Relaxed structures: I4/mmm In(101) on Im-3m Cr(110)

5 cells of In(101) on 4 of Cr(110), with [10-1] along [001]; the film is strained by +2.4% and +0.9% in the plane and −2.7% along its normal. The learned potential PET-MAD placed the film on the substrate, for up to three pairs of terminations. DFT then relaxed up to 6 Å on each side of the interface, with the rest of the substrate held and the rest of the film rigid, and the same atoms of each slab alone.

The interface (Cr48In25), relaxed in r2SCAN+rVV10:
73
Lattice="-5.9016 0 0 -2.9508 -8.346 0 0 0 38.4" pbc="T T F"
Cr -5.902 -6.26 7.573
Cr -2.951 -6.26 7.573
Cr -4.426 -4.173 7.573
Cr -1.475 -4.173 7.573
Cr -5.902 -2.087 7.573
Cr -2.951 -2.087 7.573
Cr -4.426 0 7.573
Cr -1.475 0 7.573
Cr -7.377 -6.26 9.659
Cr -4.426 -6.26 9.659
Cr -5.902 -4.173 9.659
Cr -2.951 -4.173 9.659
Cr -4.426 -2.087 9.659
Cr -1.475 -2.087 9.659
Cr -2.951 0 9.659
Cr 0 0 9.659
Cr -5.902 -6.26 11.746
Cr -2.951 -6.26 11.746
Cr -4.426 -4.173 11.746
Cr -1.475 -4.173 11.746
Cr -5.902 -2.087 11.746
Cr -2.951 -2.087 11.746
Cr -4.426 0 11.746
Cr -1.475 0 11.746
Cr -5.902 -8.345 13.831
Cr -2.952 -8.344 13.83
Cr -7.377 -6.257 13.83
Cr -4.426 -6.258 13.829
Cr -5.901 -4.17 13.827
Cr -2.95 -4.173 13.828
Cr -4.427 -2.086 13.83
Cr -1.475 -2.084 13.828
Cr -7.381 -8.342 15.911
Cr -4.426 -8.343 15.921
Cr -5.901 -6.258 15.91
Cr -2.952 -6.263 15.916
Cr -4.426 -4.177 15.912
Cr -1.475 -4.163 15.912
Cr -5.903 -2.077 15.914
Cr -2.95 -2.083 15.91
Cr -8.842 -8.343 18.035
Cr -5.921 -8.341 17.982
Cr -7.372 -6.259 17.964
Cr -4.433 -6.283 18.008
Cr -5.9 -4.16 17.971
Cr -2.95 -4.177 17.971
Cr -4.422 -2.078 17.96
Cr -1.482 -2.056 18.006
In -2.884 -5.886 20.347
In -5.83 -2.444 20.346
In -4.586 -8.337 20.418
In -5.92 -5.649 20.365
In -2.966 -2.678 20.358
In -6.14 -6.798 23.107
In -3.234 -4.988 23.144
In -6.161 -3.483 23.126
In -3.204 -1.677 23.129
In -0.145 -0.07 23.058
In -4.22 -6.759 25.755
In -7.17 -5.09 25.755
In -4.22 -3.42 25.755
In -1.269 -1.751 25.755
In -4.22 -0.082 25.755
In -8.178 -6.766 28.311
In -5.227 -5.097 28.311
In -2.276 -3.428 28.311
In -5.227 -1.759 28.311
In -2.276 -0.09 28.311
In -6.234 -6.756 30.964
In -3.283 -5.086 30.964
In -6.234 -3.417 30.964
In -3.283 -1.748 30.964
In -0.332 -0.079 30.964

The strained slab of I4/mmm In(101) alone (In25), relaxed in r2SCAN+rVV10:
25
Lattice="-5.9016 0 0 -2.9508 -8.346 0 0 0 24" pbc="T T F"
In -8.223 -6.729 6.771
In -5.272 -5.06 6.771
In -2.321 -3.39 6.771
In -5.272 -1.721 6.771
In -2.321 -0.052 6.771
In -6.196 -6.716 9.424
In -3.245 -5.047 9.424
In -6.196 -3.378 9.424
In -3.245 -1.709 9.424
In -0.294 -0.039 9.424
In -4.282 -6.713 11.993
In -7.232 -5.044 11.993
In -4.282 -3.375 11.993
In -1.331 -1.706 11.993
In -4.282 -0.036 11.993
In -8.24 -6.721 14.55
In -5.289 -5.052 14.55
In -2.338 -3.383 14.55
In -5.289 -1.713 14.55
In -2.338 -0.044 14.55
In -6.296 -6.71 17.203
In -3.345 -5.041 17.203
In -6.296 -3.372 17.203
In -3.345 -1.703 17.203
In -0.394 -0.033 17.203
